Relaxed structures from a DFT study of Cl substituting for Co at the coincidence interface of Si-terminated CoSi2(111) with bcc Ta(110)

They can include metastable forms and reference structures, such as a clean host or a free molecule. Learned potentials proposed many of the starting structures, and made any amorphous part.

A periodic cell (ClCo39Si80Ta64), relaxed in r2SCAN with the first 46 atoms held:
184
Lattice="-7.5171 6.51 0 -11.2757 -6.51 0 -0.9638 0.3663 21.6601" pbc="T T T"
Co -14.222 -3.535 0.444
Co -8.584 -0.28 0.444
Si -12.315 -4.67 0.644
Si -6.677 -1.415 0.644
Si -8.768 -4.629 0.677
Si -3.13 -1.374 0.677
Si -12.531 1.862 0.696
Si -6.893 5.117 0.696
Si -10.67 -1.389 0.8
Si -14.338 -1.29 0.833
Si -5.032 1.866 0.8
Si -8.7 1.965 0.833
Ta -9.664 -2.753 18.799
Ta -4.026 0.502 18.799
Ta -12.078 1.443 18.819
Ta -6.44 4.698 18.819
Ta -12.563 -4.245 18.931
Ta -6.924 -0.99 18.931
Ta -17.401 0.978 18.903
Ta -14.606 2.638 18.903
Ta -11.763 4.233 18.903
Ta -8.968 5.893 18.903
Ta -15.198 -3.142 18.991
Ta -12.2 -1.425 18.959
Ta -14.822 -0.315 18.952
Ta -9.559 0.113 18.991
Ta -6.562 1.83 18.959
Ta -9.183 2.94 18.952
Si -11.538 -5.493 20.914
Si -13.61 -2.161 20.919
Si -5.9 -2.238 20.914
Si -7.972 1.094 20.919
Si -15.421 1.192 20.938
Si -9.783 4.447 20.938
Si -9.727 -1.806 21.067
Si -11.273 0.977 21.098
Si -4.089 1.449 21.067
Si -5.635 4.232 21.098
Co -11.519 -3.186 21.329
Co -5.881 0.069 21.329
Co -7.893 -3.146 21.434
Co -13.409 0.112 21.387
Co -2.255 0.109 21.434
Co -7.771 3.367 21.387
Co -17.198 -0.037 21.517
Co -11.56 3.218 21.517
Si -10.671 -3.503 2.172
Si -6.949 -3.506 2.157
Si -16.319 -0.275 2.215
Si -1.315 -0.252 2.16
Si -12.575 -0.24 2.222
Si -5.038 -0.241 2.173
Si -10.703 2.992 2.211
Si -6.935 3.011 2.225
Si -14.58 -3.446 2.567
Si -8.959 -0.192 2.56
Co -6.989 -1.272 2.84
Co -8.82 -4.592 2.927
Co -12.62 -4.534 2.871
Co -3.201 -1.33 2.938
Co -6.966 5.175 2.938
Co -12.613 1.923 2.952
Co -10.789 -1.375 3.051
Co -14.456 -1.279 3.11
Co -5.131 1.89 3.057
Co -8.844 1.99 3.086
Si -10.724 -5.673 3.65
Si -8.828 -2.435 3.739
Si -5.111 -2.405 3.669
Si -3.197 0.814 3.765
Si -14.472 0.869 3.817
Si -10.775 0.865 3.827
Si -6.983 0.852 3.829
Si -8.839 4.142 3.783
Si -5.125 4.125 3.833
Si -12.616 -2.408 3.898
Si -12.608 -4.601 5.215
Si -8.793 -4.608 5.225
Si -6.977 -1.309 5.19
Si -3.224 -1.34 5.244
Si -10.754 -1.333 5.327
Si -12.635 1.88 5.275
Si -5.113 1.907 5.335
Si -6.968 5.155 5.255
Si -14.487 -1.328 5.39
Si -8.876 1.934 5.354
Co -10.708 -5.693 5.893
Co -5.15 -2.452 5.934
Co -8.799 -2.385 6.014
Co -10.758 0.798 6.121
Co -7.015 0.818 6.105
Co -3.172 0.843 6.073
Co -8.847 4.131 6.093
Co -5.111 4.086 6.124
Co -12.607 -2.465 6.247
Co -14.492 0.837 6.157
Si -10.631 -3.559 6.515
Si -5.105 -0.288 6.698
Si -10.781 3.006 6.715
Si -1.285 -0.225 6.816
Si -14.541 -3.506 6.905
Si -7.041 -3.518 6.859
Si -16.416 -0.223 6.865
Si -12.638 -0.223 6.939
Si -8.876 -0.245 6.906
Si -6.97 2.966 6.881
Si -10.849 -5.661 8.182
Si -5.247 -2.53 8.157
Si -8.909 -2.37 8.279
Si -3.315 0.924 8.289
Si -8.821 3.907 8.277
Si -5.147 4.096 8.343
Si -12.915 -2.25 8.444
Si -10.785 0.794 8.393
Si -7.019 0.756 8.355
Si -14.59 0.893 8.433
Co -11.006 -3.424 8.637
Co -5.055 -0.403 8.922
Co -10.795 3.005 8.955
Co -16.583 -0.085 9.242
Co -6.984 2.911 9.293
Co -14.638 -3.477 9.387
Co -7.177 -3.504 9.372
Co -8.914 -0.257 9.369
Co -12.668 -0.203 9.391
Si -9.314 -4.346 9.691
Si -10.79 -1.537 9.713
Si -5.116 1.575 9.784
Si -12.635 2.044 9.842
Si -9.005 2.012 9.8
Si -12.567 -4.192 9.931
Si -6.86 -1.266 9.895
Si -14.716 -1.138 9.876
Si -6.458 4.838 10.211
Si -4.262 -2.005 10.317
Cl -1.781 -0.502 10.315
Ta -10.976 -3.418 11.817
Ta -13.577 -2.275 11.849
Ta -8.401 -1.866 11.812
Ta -18.748 0.232 11.806
Ta -10.705 2.363 11.816
Ta -10.858 -0.477 11.937
Ta -5.407 -0.193 11.872
Ta -13.444 0.578 11.864
Ta -7.999 0.937 11.85
Ta -2.679 1.477 11.884
Ta -5.248 2.746 11.926
Ta -15.988 1.779 11.973
Ta -13.388 3.446 11.992
Ta -7.863 3.753 11.961
Ta -16.146 -0.999 12.074
Ta -10.357 5.099 12.239
Ta -12.483 -4.257 14.212
Ta -9.696 -2.636 14.231
Ta -12.256 -1.433 14.249
Ta -6.913 -1.007 14.246
Ta -17.438 0.991 14.234
Ta -6.64 1.819 14.243
Ta -15.052 -3.064 14.268
Ta -14.818 -0.223 14.315
Ta -9.45 0.206 14.256
Ta -4.05 0.619 14.252
Ta -12.033 1.404 14.25
Ta -14.64 2.637 14.286
Ta -9.235 3.027 14.278
Ta -6.386 4.64 14.295
Ta -8.922 5.924 14.314
Ta -11.861 4.247 14.355
Ta -11.116 -3.48 16.533
Ta -13.674 -2.263 16.612
Ta -8.277 -1.851 16.566
Ta -16.248 -1.055 16.588
Ta -10.861 -0.634 16.568
Ta -5.488 -0.221 16.551
Ta -18.825 0.192 16.564
Ta -13.448 0.569 16.578
Ta -8.048 0.988 16.591
Ta -2.624 1.417 16.556
Ta -16.034 1.803 16.563
Ta -10.619 2.222 16.578
Ta -5.221 2.609 16.578
Ta -13.218 3.441 16.576
Ta -7.811 3.821 16.572
Ta -10.385 5.073 16.585

A periodic cell (Co40Si80Ta64), relaxed in r2SCAN with the first 46 atoms held:
184
Lattice="-7.5171 6.51 0 -11.2757 -6.51 0 -0.9638 0.3663 21.6601" pbc="T T T"
Co -14.222 -3.535 0.444
Co -8.584 -0.28 0.444
Si -12.315 -4.67 0.644
Si -6.677 -1.415 0.644
Si -8.768 -4.629 0.677
Si -3.13 -1.374 0.677
Si -12.531 1.862 0.696
Si -6.893 5.117 0.696
Si -10.67 -1.389 0.8
Si -14.338 -1.29 0.833
Si -5.032 1.866 0.8
Si -8.7 1.965 0.833
Ta -9.664 -2.753 18.799
Ta -4.026 0.502 18.799
Ta -12.078 1.443 18.819
Ta -6.44 4.698 18.819
Ta -12.563 -4.245 18.931
Ta -6.924 -0.99 18.931
Ta -17.401 0.978 18.903
Ta -14.606 2.638 18.903
Ta -11.763 4.233 18.903
Ta -8.968 5.893 18.903
Ta -15.198 -3.142 18.991
Ta -12.2 -1.425 18.959
Ta -14.822 -0.315 18.952
Ta -9.559 0.113 18.991
Ta -6.562 1.83 18.959
Ta -9.183 2.94 18.952
Si -11.538 -5.493 20.914
Si -13.61 -2.161 20.919
Si -5.9 -2.238 20.914
Si -7.972 1.094 20.919
Si -15.421 1.192 20.938
Si -9.783 4.447 20.938
Si -9.727 -1.806 21.067
Si -11.273 0.977 21.098
Si -4.089 1.449 21.067
Si -5.635 4.232 21.098
Co -11.519 -3.186 21.329
Co -5.881 0.069 21.329
Co -7.893 -3.146 21.434
Co -13.409 0.112 21.387
Co -2.255 0.109 21.434
Co -7.771 3.367 21.387
Co -17.198 -0.037 21.517
Co -11.56 3.218 21.517
Si -10.664 -3.506 2.18
Si -6.944 -3.506 2.166
Si -16.309 -0.275 2.224
Si -12.568 -0.239 2.227
Si -5.029 -0.236 2.184
Si -1.3 -0.248 2.174
Si -10.69 2.995 2.219
Si -6.927 3.018 2.233
Si -14.565 -3.447 2.574
Si -8.949 -0.196 2.566
Co -6.976 -1.27 2.85
Co -8.819 -4.597 2.94
Co -12.602 -4.536 2.887
Co -3.187 -1.325 2.948
Co -12.6 1.927 2.954
Co -6.949 5.182 2.954
Co -10.783 -1.374 3.06
Co -14.442 -1.279 3.123
Co -5.123 1.898 3.066
Co -8.829 1.986 3.09
Si -10.717 -5.674 3.709
Si -8.816 -2.436 3.744
Si -5.095 -2.402 3.679
Si -3.187 0.822 3.786
Si -14.46 0.876 3.819
Si -10.758 0.869 3.835
Si -6.967 0.856 3.85
Si -8.825 4.145 3.792
Si -12.603 -2.412 3.922
Si -5.108 4.127 3.859
Si -12.605 -4.601 5.245
Si -8.8 -4.622 5.245
Si -6.949 -1.3 5.207
Si -10.739 -1.324 5.342
Si -3.189 -1.325 5.275
Si -12.606 1.895 5.28
Si -6.952 5.155 5.282
Si -14.462 -1.33 5.414
Si -8.841 1.931 5.373
Si -5.098 1.933 5.363
Co -5.122 -2.441 5.946
Co -10.737 -5.712 5.992
Co -8.779 -2.381 6.014
Co -10.732 0.816 6.132
Co -6.976 0.825 6.14
Co -3.174 0.869 6.087
Co -8.813 4.11 6.096
Co -14.464 0.848 6.151
Co -5.086 4.106 6.167
Co -12.588 -2.47 6.28
Si -10.608 -3.546 6.543
Si -5.059 -0.275 6.744
Si -10.738 3.027 6.747
Si -7.01 -3.503 6.853
Si -1.34 -0.257 6.875
Si -16.387 -0.207 6.889
Si -8.844 -0.232 6.912
Si -6.959 2.994 6.933
Si -14.53 -3.513 6.976
Si -12.606 -0.225 6.951
Si -5.199 -2.507 8.158
Si -10.844 -5.685 8.276
Si -8.876 -2.356 8.277
Si -6.945 0.782 8.386
Si -14.524 0.924 8.412
Si -10.73 0.853 8.399
Si -3.152 0.878 8.38
Si -8.786 4.123 8.368
Si -5.117 4.152 8.425
Si -12.874 -2.28 8.501
Co -10.99 -3.42 8.665
Co -4.966 -0.403 8.987
Co -10.723 3.077 9.009
Co -1.368 -0.261 9.314
Co -16.476 -0.051 9.258
Co -6.866 2.925 9.345
Co -7.129 -3.485 9.355
Co -12.589 -0.175 9.371
Co -8.863 -0.221 9.361
Co -14.625 -3.391 9.469
Si -9.271 -4.317 9.677
Si -10.727 -1.518 9.7
Si -12.543 -4.491 9.831
Si -5.036 1.605 9.801
Si -8.92 2.056 9.772
Si -6.924 5.148 9.83
Si -6.829 -1.246 9.921
Si -14.609 -1.088 9.86
Si -12.587 2.048 9.86
Si -11.828 4.457 10.356
Ta -10.997 -3.428 11.767
Ta -8.407 -1.881 11.807
Ta -18.851 0.247 11.768
Ta -7.992 0.931 11.842
Ta -2.718 1.451 11.824
Ta -10.665 2.353 11.81
Ta -7.841 3.799 11.841
Ta -13.614 -2.307 11.863
Ta -16.274 -1.06 11.869
Ta -10.865 -0.486 11.937
Ta -5.388 -0.191 11.898
Ta -13.454 0.544 11.859
Ta -16.017 1.715 11.963
Ta -5.288 2.708 11.988
Ta -13.402 3.414 12.003
Ta -10.257 5.168 12.05
Ta -12.499 -4.265 14.19
Ta -9.706 -2.658 14.211
Ta -12.274 -1.436 14.232
Ta -6.904 -1.031 14.241
Ta -9.448 0.197 14.24
Ta -4.054 0.62 14.242
Ta -17.467 0.977 14.205
Ta -12.034 1.403 14.237
Ta -6.66 1.806 14.247
Ta -9.229 3.031 14.228
Ta -6.405 4.637 14.233
Ta -8.958 5.909 14.239
Ta -15.075 -3.064 14.267
Ta -14.866 -0.244 14.253
Ta -14.646 2.613 14.283
Ta -11.803 4.27 14.275
Ta -11.122 -3.481 16.523
Ta -5.484 -0.236 16.548
Ta -18.833 0.185 16.532
Ta -16.04 1.795 16.546
Ta -7.819 3.822 16.547
Ta -13.684 -2.264 16.594
Ta -8.276 -1.861 16.554
Ta -16.258 -1.052 16.564
Ta -10.868 -0.631 16.556
Ta -13.459 0.566 16.556
Ta -8.053 0.983 16.584
Ta -2.624 1.412 16.551
Ta -10.622 2.223 16.561
Ta -5.232 2.61 16.574
Ta -13.209 3.434 16.553
Ta -10.385 5.069 16.556

A periodic cell (ClCo39Si80Ta64), relaxed in r2SCAN with the first 46 atoms held:
184
Lattice="-7.5171 6.51 0 -11.2757 -6.51 0 -0.9638 0.3663 21.6601" pbc="T T T"
Co -14.222 -3.535 0.444
Co -8.584 -0.28 0.444
Si -12.315 -4.67 0.644
Si -6.677 -1.415 0.644
Si -8.768 -4.629 0.677
Si -3.13 -1.374 0.677
Si -12.531 1.862 0.696
Si -6.893 5.117 0.696
Si -10.67 -1.389 0.8
Si -14.338 -1.29 0.833
Si -5.032 1.866 0.8
Si -8.7 1.965 0.833
Ta -9.664 -2.753 18.799
Ta -4.026 0.502 18.799
Ta -12.078 1.443 18.819
Ta -6.44 4.698 18.819
Ta -12.563 -4.245 18.931
Ta -6.924 -0.99 18.931
Ta -17.401 0.978 18.903
Ta -14.606 2.638 18.903
Ta -11.763 4.233 18.903
Ta -8.968 5.893 18.903
Ta -15.198 -3.142 18.991
Ta -12.2 -1.425 18.959
Ta -14.822 -0.315 18.952
Ta -9.559 0.113 18.991
Ta -6.562 1.83 18.959
Ta -9.183 2.94 18.952
Si -11.538 -5.493 20.914
Si -13.61 -2.161 20.919
Si -5.9 -2.238 20.914
Si -7.972 1.094 20.919
Si -15.421 1.192 20.938
Si -9.783 4.447 20.938
Si -9.727 -1.806 21.067
Si -11.273 0.977 21.098
Si -4.089 1.449 21.067
Si -5.635 4.232 21.098
Co -11.519 -3.186 21.329
Co -5.881 0.069 21.329
Co -7.893 -3.146 21.434
Co -13.409 0.112 21.387
Co -2.255 0.109 21.434
Co -7.771 3.367 21.387
Co -17.198 -0.037 21.517
Co -11.56 3.218 21.517
Si -10.709 -3.469 2.175
Si -6.982 -3.48 2.164
Si -16.371 -0.225 2.212
Si -12.605 -0.203 2.223
Si -5.063 -0.211 2.183
Si -1.34 -0.227 2.164
Si -10.727 3.027 2.21
Si -6.961 3.061 2.227
Si -14.615 -3.391 2.556
Si -8.969 -0.132 2.552
Co -12.655 -4.509 2.839
Co -7.015 -1.246 2.845
Co -8.88 -4.544 2.939
Co -3.232 -1.3 2.939
Co -10.798 -1.317 3.036
Co -12.641 1.962 2.953
Co -6.999 5.229 2.962
Co -14.512 -1.216 3.082
Co -5.16 1.944 3.05
Co -8.862 2.046 3.086
Si -10.777 -5.619 3.733
Si -8.869 -2.389 3.741
Si -5.136 -2.369 3.701
Si -3.224 0.862 3.745
Si -12.648 -2.369 3.773
Si -14.533 0.937 3.794
Si -10.794 0.925 3.803
Si -7.006 0.897 3.801
Si -8.871 4.195 3.816
Si -5.168 4.185 3.852
Si -12.661 -4.52 5.198
Si -7.032 -1.261 5.198
Si -3.25 -1.275 5.249
Si -8.933 -4.51 5.257
Si -10.817 -1.258 5.303
Si -14.616 -1.217 5.348
Si -12.689 1.969 5.265
Si -8.905 2.038 5.347
Si -5.168 2.023 5.329
Si -7.04 5.26 5.294
Co -10.816 -5.596 6.043
Co -12.742 -2.364 6.018
Co -5.181 -2.382 5.989
Co -8.887 -2.312 6.025
Co -3.23 0.933 6.031
Co -14.606 0.95 6.097
Co -10.776 0.916 6.082
Co -7.04 0.906 6.065
Co -8.906 4.204 6.132
Co -5.184 4.192 6.167
Si -5.112 -0.185 6.57
Si -10.815 -3.406 6.697
Si -12.717 -0.172 6.731
Si -10.804 3.123 6.826
Si -14.62 -3.444 6.866
Si -7.065 -3.428 6.862
Si -16.482 -0.134 6.919
Si -8.912 -0.149 6.885
Si -1.401 -0.133 6.889
Si -7.047 3.084 6.911
Si -8.935 -2.378 8.25
Si -5.222 -2.434 8.25
Si -12.913 -2.329 8.21
Si -10.887 -5.513 8.329
Si -7.172 0.958 8.315
Si -3.294 0.954 8.299
Si -10.959 1.061 8.268
Si -14.663 0.975 8.361
Si -5.206 4.207 8.44
Si -8.949 4.263 8.353
Co -5.305 -0.214 8.736
Co -10.938 -3.228 8.915
Co -12.761 -0.116 8.973
Co -10.864 3.152 9.218
Co -1.448 -0.115 9.345
Co -16.527 -0.014 9.342
Co -7.031 3.008 9.299
Co -14.682 -3.433 9.377
Co -7.154 -3.425 9.356
Si -3.551 -1.07 9.663
Si -5.186 1.7 9.724
Si -9.258 -4.259 9.797
Si -14.566 -1.166 9.833
Si -12.688 1.939 9.789
Si -7.035 5.186 9.841
Si -12.594 -4.338 9.889
Si -6.681 -1.338 9.943
Si -8.981 2.724 10.21
Si -11.91 -1.69 10.296
Cl -9.368 -0.316 10.369
Ta -5.277 -0.251 11.809
Ta -18.785 0.224 11.812
Ta -13.314 0.354 11.814
Ta -2.665 1.232 11.814
Ta -10.962 -3.527 11.867
Ta -8.152 -1.998 11.905
Ta -16.232 -1.088 11.858
Ta -7.88 0.977 11.862
Ta -13.139 3.366 11.857
Ta -10.243 4.887 11.906
Ta -13.692 -2.489 11.99
Ta -15.835 1.664 11.981
Ta -10.649 2.118 11.961
Ta -5.173 2.613 11.999
Ta -7.657 3.869 12.066
Ta -10.763 -0.693 12.252
Ta -12.459 -4.39 14.238
Ta -6.781 -1.105 14.223
Ta -3.995 0.517 14.23
Ta -17.385 0.943 14.233
Ta -11.74 4.185 14.235
Ta -8.927 5.833 14.243
Ta -15.044 -3.144 14.299
Ta -9.605 -2.736 14.26
Ta -14.813 -0.285 14.257
Ta -9.339 0.155 14.341
Ta -11.994 1.316 14.274
Ta -6.59 1.757 14.265
Ta -14.535 2.573 14.259
Ta -9.175 2.982 14.306
Ta -6.332 4.63 14.3
Ta -12.266 -1.555 14.363
Ta -5.448 -0.278 16.532
Ta -18.812 0.16 16.548
Ta -15.995 1.78 16.546
Ta -13.17 3.398 16.548
Ta -11.081 -3.528 16.554
Ta -13.671 -2.312 16.627
Ta -8.23 -1.885 16.568
Ta -16.23 -1.064 16.587
Ta -10.835 -0.676 16.61
Ta -13.432 0.531 16.567
Ta -8.007 0.968 16.626
Ta -2.603 1.352 16.558
Ta -10.588 2.188 16.592
Ta -5.208 2.577 16.589
Ta -7.799 3.802 16.579
Ta -10.363 5.034 16.557

A periodic cell (ClCo39Si80Ta64), relaxed in r2SCAN with the first 46 atoms held:
184
Lattice="-7.5171 6.51 0 -11.2757 -6.51 0 -0.9638 0.3663 21.6601" pbc="T T T"
Co -14.222 -3.535 0.444
Co -8.584 -0.28 0.444
Si -12.315 -4.67 0.644
Si -6.677 -1.415 0.644
Si -8.768 -4.629 0.677
Si -3.13 -1.374 0.677
Si -12.531 1.862 0.696
Si -6.893 5.117 0.696
Si -10.67 -1.389 0.8
Si -14.338 -1.29 0.833
Si -5.032 1.866 0.8
Si -8.7 1.965 0.833
Ta -9.664 -2.753 18.799
Ta -4.026 0.502 18.799
Ta -12.078 1.443 18.819
Ta -6.44 4.698 18.819
Ta -12.563 -4.245 18.931
Ta -6.924 -0.99 18.931
Ta -17.401 0.978 18.903
Ta -14.606 2.638 18.903
Ta -11.763 4.233 18.903
Ta -8.968 5.893 18.903
Ta -15.198 -3.142 18.991
Ta -12.2 -1.425 18.959
Ta -14.822 -0.315 18.952
Ta -9.559 0.113 18.991
Ta -6.562 1.83 18.959
Ta -9.183 2.94 18.952
Si -11.538 -5.493 20.914
Si -13.61 -2.161 20.919
Si -5.9 -2.238 20.914
Si -7.972 1.094 20.919
Si -15.421 1.192 20.938
Si -9.783 4.447 20.938
Si -9.727 -1.806 21.067
Si -11.273 0.977 21.098
Si -4.089 1.449 21.067
Si -5.635 4.232 21.098
Co -11.519 -3.186 21.329
Co -5.881 0.069 21.329
Co -7.893 -3.146 21.434
Co -13.409 0.112 21.387
Co -2.255 0.109 21.434
Co -7.771 3.367 21.387
Co -17.198 -0.037 21.517
Co -11.56 3.218 21.517
Si -10.677 -3.508 2.174
Si -6.959 -3.509 2.161
Si -16.33 -0.278 2.217
Si -1.315 -0.254 2.167
Si -12.585 -0.239 2.229
Si -5.038 -0.242 2.176
Si -10.712 2.995 2.209
Si -6.94 3.02 2.22
Si -14.578 -3.439 2.568
Si -8.966 -0.2 2.558
Co -6.989 -1.277 2.847
Co -8.838 -4.604 2.932
Co -12.619 -4.538 2.872
Co -3.206 -1.332 2.948
Co -12.622 1.931 2.95
Co -5.131 1.903 3.048
Co -6.97 5.174 2.955
Co -10.795 -1.376 3.051
Co -14.47 -1.276 3.127
Co -8.852 1.987 3.069
Si -10.733 -5.678 3.706
Si -8.832 -2.446 3.728
Si -5.109 -2.409 3.709
Si -3.203 0.82 3.763
Si -14.479 0.882 3.815
Si -10.786 0.873 3.811
Si -6.984 0.856 3.779
Si -8.852 4.139 3.798
Si -12.623 -2.414 3.894
Si -5.132 4.127 3.862
Si -12.623 -4.605 5.219
Si -8.824 -4.635 5.236
Si -6.976 -1.315 5.191
Si -10.765 -1.339 5.322
Si -3.233 -1.337 5.265
Si -12.645 1.911 5.274
Si -5.128 1.944 5.326
Si -8.918 1.968 5.328
Si -6.992 5.151 5.268
Si -14.509 -1.335 5.408
Co -10.76 -5.724 5.992
Co -8.798 -2.419 5.993
Co -5.144 -2.438 6.003
Co -7.049 0.859 6.035
Co -14.496 0.845 6.145
Co -10.776 0.823 6.093
Co -3.203 0.87 6.055
Co -8.875 4.124 6.114
Co -12.616 -2.481 6.238
Co -5.14 4.097 6.193
Si -10.638 -3.554 6.532
Si -5.122 -0.252 6.649
Si -8.91 -0.28 6.812
Si -1.358 -0.242 6.844
Si -10.788 3.026 6.81
Si -14.555 -3.506 6.936
Si -6.994 -3.5 6.877
Si -12.654 -0.253 6.902
Si -16.402 -0.196 6.902
Si -7.036 3.004 6.868
Si -7.118 0.686 8.216
Si -10.853 -5.679 8.274
Si -5.199 -2.456 8.302
Si -8.882 -2.405 8.252
Si -10.833 0.792 8.3
Si -3.171 0.836 8.272
Si -8.934 4.173 8.348
Si -14.525 0.927 8.407
Si -5.159 4.225 8.442
Si -12.898 -2.316 8.462
Co -10.996 -3.445 8.66
Co -5.228 -0.233 8.854
Co -10.755 3.102 9.115
Co -8.902 -0.304 9.252
Co -12.644 -0.219 9.306
Co -16.474 0.002 9.295
Co -7.091 -3.516 9.428
Co -14.674 -3.394 9.443
Co -1.415 -0.25 9.38
Si -9.282 -4.298 9.704
Si -10.781 -1.548 9.673
Si -3.487 -1.226 9.709
Si -12.562 -4.455 9.844
Si -6.955 5.19 9.768
Si -6.884 -1.239 9.872
Si -14.619 -1.086 9.861
Si -12.518 1.958 9.871
Si -4.684 1.467 9.962
Si -9.453 1.642 10.014
Cl -6.982 2.424 10.434
Ta -10.971 -3.41 11.783
Ta -13.577 -2.298 11.848
Ta -8.355 -1.91 11.818
Ta -18.794 0.27 11.794
Ta -16.25 -1.07 11.876
Ta -10.847 -0.455 11.882
Ta -5.338 -0.245 11.853
Ta -13.44 0.577 11.859
Ta -2.596 1.411 11.902
Ta -13.296 3.494 11.864
Ta -8.036 0.887 11.987
Ta -15.968 1.73 11.961
Ta -10.719 2.405 12.036
Ta -7.776 3.976 12.049
Ta -5.152 2.642 12.076
Ta -10.298 5.154 12.063
Ta -12.455 -4.268 14.214
Ta -9.68 -2.659 14.214
Ta -12.252 -1.428 14.21
Ta -6.882 -1.042 14.226
Ta -14.837 -0.226 14.243
Ta -17.421 1.003 14.226
Ta -15.013 -3.054 14.293
Ta -9.462 0.194 14.278
Ta -4.014 0.604 14.266
Ta -12.053 1.409 14.266
Ta -6.621 1.798 14.32
Ta -14.624 2.638 14.254
Ta -9.194 3.049 14.328
Ta -11.816 4.262 14.271
Ta -6.352 4.666 14.286
Ta -8.922 5.924 14.287
Ta -11.103 -3.478 16.53
Ta -5.472 -0.243 16.547
Ta -16.019 1.806 16.548
Ta -13.665 -2.256 16.601
Ta -8.269 -1.855 16.552
Ta -16.236 -1.04 16.574
Ta -10.861 -0.636 16.571
Ta -18.817 0.196 16.557
Ta -13.451 0.571 16.556
Ta -8.046 0.98 16.613
Ta -2.607 1.41 16.564
Ta -10.619 2.221 16.587
Ta -5.206 2.609 16.591
Ta -13.209 3.438 16.554
Ta -7.803 3.825 16.579
Ta -10.379 5.071 16.568
